Relaxed surfaces of Ag3TaS4 (Pmn21)

Miller indices refer to the conventional cell with roughly a = 7.9 Å, b = 6.9 Å, c = 6.7 Å. A slab's termination, or an adsorbate's site, needn't be the most stable one. Unless it was free, the lattice is the bulk crystal's, which may come from another functional.

A (010) slab (12 Ag, 16 S and 4 Ta atoms), relaxed in r2SCAN+rVV10:
32
Lattice="6.8655 0 0 0 7.7894 0 0 0 26.3539" pbc="T T F"
S 6.094 2.038 7.321
S 6.094 5.751 7.321
Ag 3.923 2.092 8.422
Ag 3.923 5.697 8.422
S 2.152 3.895 8.492
Ta 6.741 3.895 8.478
Ag 0.029 0 8.618
S 2.554 0 8.83
S 5.972 3.895 10.668
Ag 3.468 3.895 10.759
S 5.595 0 10.911
Ta 3.325 0 10.989
Ag 0.116 1.908 11.887
Ag 0.116 5.881 11.887
S 2.595 1.884 12.08
S 2.595 5.905 12.08
S 6.028 2.011 14.274
S 6.028 5.779 14.274
Ag 3.549 1.986 14.467
Ag 3.549 5.803 14.467
S 2.163 3.895 15.443
Ta 6.758 3.895 15.365
Ag 0.036 0 15.595
S 2.54 0 15.686
S 5.986 3.895 17.524
Ag 3.461 3.895 17.736
Ta 3.308 0 17.876
S 5.584 0 17.862
Ag 0.491 1.803 17.932
Ag 0.491 5.987 17.932
S 2.661 1.856 19.033
S 2.661 5.933 19.033

A (110) slab (12 Ag, 16 S and 4 Ta atoms), relaxed in r2SCAN+rVV10:
32
Lattice="6.8655 0 0 0 10.3676 0 0 0 24.1179" pbc="T T F"
S 2.645 9.709 7.415
S 6.112 7.189 7.766
Ag 0.371 9.379 8.282
S 2.613 2.894 8.408
Ag 3.897 7.87 8.588
Ta 3.29 0.804 9.032
S 5.575 0.827 8.951
Ag 0.406 2.633 9.379
S 2.179 6.516 9.907
Ta 6.772 6.598 9.866
Ag 3.42 4.254 10.344
S 5.932 4.513 10.351
Ag 0.104 0.092 11.023
S 2.593 0.134 11.148
S 5.996 8.109 11.427
Ag 3.482 8.108 11.502
Ag 0.049 3.849 12.616
S 2.563 3.848 12.691
S 6.026 1.455 12.97
Ag 3.536 1.497 13.095
S 2.5 7.444 13.766
Ag 6.853 7.703 13.774
S 5.612 5.44 14.211
Ta 3.339 5.359 14.252
Ag 3.839 9.324 14.739
Ta 6.723 0.785 15.086
S 2.142 0.762 15.167
Ag 0.464 4.087 15.53
S 6.046 9.062 15.71
Ag 3.804 2.577 15.836
S 2.68 4.768 16.352
S 6.078 2.248 16.703

A (120) slab (24 Ag, 32 S and 8 Ta atoms), relaxed in r2SCAN+rVV10:
64
Lattice="6.8655 0 0 0 17.0151 0 0 0 28.4674" pbc="T T F"
S 6.007 4.083 7.365
S 2.535 6.829 7.803
Ag 3.85 4.772 8.306
Ag 0.275 6.044 8.402
S 6.102 0.772 9.043
S 2.144 3.013 9.143
Ta 6.73 2.951 9.217
S 5.568 7.675 9.636
Ag 3.879 1.352 9.843
Ta 3.281 7.662 9.787
S 2.64 9.844 9.929
S 6.131 14.082 10.433
Ag 0.389 9.243 10.594
Ag 0.071 16.4 11.05
S 2.596 16.558 11.088
Ag 3.492 3.981 11.179
S 6 3.978 11.168
Ag 0.138 6.345 11.35
Ag 3.986 14.492 11.531
S 2.621 6.351 11.588
S 6.001 10.793 12.128
Ag 3.499 10.613 12.163
S 2.206 12.865 12.344
Ta 6.801 12.944 12.29
Ta 3.346 0.475 13.046
S 5.615 0.506 12.999
Ag 0.103 2.681 13.113
S 2.598 2.64 13.196
S 6.049 7.084 13.631
Ag 3.574 7.184 13.823
Ag 0.045 9.459 14.098
S 2.556 9.476 14.225
S 5.988 13.856 14.243
Ag 3.478 13.873 14.369
Ag 0.141 16.148 14.644
S 2.617 16.249 14.836
S 6.031 3.677 15.271
Ag 3.536 3.637 15.355
Ta 6.778 5.842 15.422
S 2.183 5.811 15.468
S 5.639 10.468 16.123
Ta 3.368 10.389 16.177
S 2.568 12.539 16.339
Ag 0.066 12.72 16.304
Ag 0.553 8.84 16.936
S 6.054 16.981 16.88
Ag 3.571 16.987 17.117
Ag 0.059 2.336 17.289
S 2.568 2.339 17.3
S 6.029 6.774 17.38
Ag 3.504 6.932 17.417
Ag 3.822 14.09 17.873
S 2.698 9.251 18.034
S 6.072 13.488 18.538
Ag 0.446 4.965 18.624
Ta 6.714 15.671 18.681
S 2.136 15.657 18.831
S 5.577 3.304 19.324
Ta 3.298 3.366 19.25
S 2.669 5.545 19.424
Ag 3.708 0.273 20.065
Ag 0.417 1.545 20.162
S 5.968 16.503 20.664
S 2.574 2.234 21.102
